Relaxed structures: P-3m1 ZrTe2(0001) on Fm-3m Cu(111)

3 cells of ZrTe2(0001) on 7 of Cu(111), with [01-10] along [2-31]; the film is strained by −3.3% and −3.3% in the plane and +2.8% along its normal. The learned potential PET-MAD placed the film on the substrate, for up to three pairs of terminations. DFT then relaxed up to 6 Å on each side of the interface, with the rest of the substrate held and the rest of the film rigid, and the same atoms of each slab alone.

The interface (42 Cu, 12 Te and 6 Zr atoms), relaxed in r2SCAN+rVV10:
60
Lattice="-1.262 6.5574 0 -5.0479 -4.3716 0 0 0 38.4" pbc="T T F"
Cu -5.047 -1.462 7.616
Cu -2.523 -1.462 7.616
Cu -3.785 0.724 7.616
Cu -1.261 0.724 7.616
Cu -5.047 2.91 7.616
Cu -2.523 2.91 7.616
Cu -1.261 5.095 7.616
Cu -5.048 -2.92 9.644
Cu -3.786 -0.734 9.644
Cu -1.262 -0.734 9.644
Cu -5.048 1.452 9.644
Cu -2.524 1.452 9.644
Cu -3.786 3.638 9.644
Cu -1.262 3.638 9.644
Cu -3.781 -2.184 11.676
Cu -5.043 0.002 11.676
Cu -2.519 0.002 11.676
Cu -6.305 2.188 11.676
Cu -3.781 2.188 11.676
Cu -1.257 2.188 11.676
Cu -2.519 4.374 11.676
Cu -5.042 -1.459 13.723
Cu -2.522 -1.457 13.729
Cu -3.781 0.725 13.731
Cu -1.264 0.725 13.731
Cu -5.046 2.912 13.739
Cu -2.523 2.909 13.723
Cu -1.262 5.1 13.723
Cu -5.045 -2.92 15.775
Cu -3.777 -0.743 15.786
Cu -1.243 -0.742 15.783
Cu -5.036 1.438 15.775
Cu -2.515 1.454 15.787
Cu -3.766 3.638 15.774
Cu -1.252 3.632 15.75
Cu -3.763 -2.21 17.801
Cu -5.037 -0.024 17.813
Cu -2.504 -0.012 17.795
Cu -6.286 2.183 17.802
Cu -3.779 2.174 17.804
Cu -1.25 2.184 17.816
Cu -2.494 4.36 17.816
Te -4.982 2.911 20.221
Te -1.195 3.639 20.221
Te -2.457 -0.004 20.321
Zr -4.568 0.728 22.134
Zr -0.768 1.462 22.134
Zr -3.296 4.361 22.132
Te -4.137 -1.457 23.927
Te -2.88 2.176 23.926
Te -1.625 5.825 23.924
Te -2.452 -0.002 27.089
Te -4.976 2.913 27.089
Te -1.19 3.641 27.089
Zr -4.554 0.717 28.921
Zr -0.768 1.446 28.921
Zr -3.292 4.36 28.921
Te -4.13 -1.458 30.757
Te -2.868 2.185 30.757
Te -1.606 5.828 30.757

The strained slab of P-3m1 ZrTe2(0001) alone (12 Te and 6 Zr atoms), relaxed in r2SCAN+rVV10:
18
Lattice="-1.262 6.5574 0 -5.0479 -4.3716 0 0 0 24" pbc="T T F"
Te -2.436 -0.001 6.697
Te -4.96 2.913 6.697
Te -1.174 3.642 6.697
Zr -4.539 0.724 8.535
Zr -0.753 1.453 8.535
Zr -3.277 4.367 8.535
Te -4.116 -1.456 10.368
Te -2.854 2.187 10.368
Te -1.592 5.83 10.368
Te -2.426 0.001 13.635
Te -4.95 2.916 13.635
Te -1.164 3.644 13.635
Zr -4.529 0.72 15.467
Zr -0.743 1.449 15.467
Zr -3.267 4.363 15.467
Te -4.104 -1.455 17.303
Te -2.842 2.188 17.303
Te -1.58 5.831 17.303
